Relaxed crystal structures

IrGe (Pnma), relaxed in revTPSS:
{"group": "Pnma", "cell": {"a": 5.592, "b": 3.472, "c": 6.29}, "sites": [["Ir", "4c", 0.0063, 0.25, 0.2028], ["Ge", "4c", 0.1875, 0.25, 0.5734]]}

HfIr (P21/m), no spin, relaxed in r2SCAN:
{"group": "P2_1/m", "cell": {"a": 3.098, "b": 4.53, "c": 5.105, "beta": 100.01}, "sites": [["Hf", "2e", 0.0909, 0.25, 0.2797], ["Ir", "2e", 0.4386, 0.25, 0.8091]]}
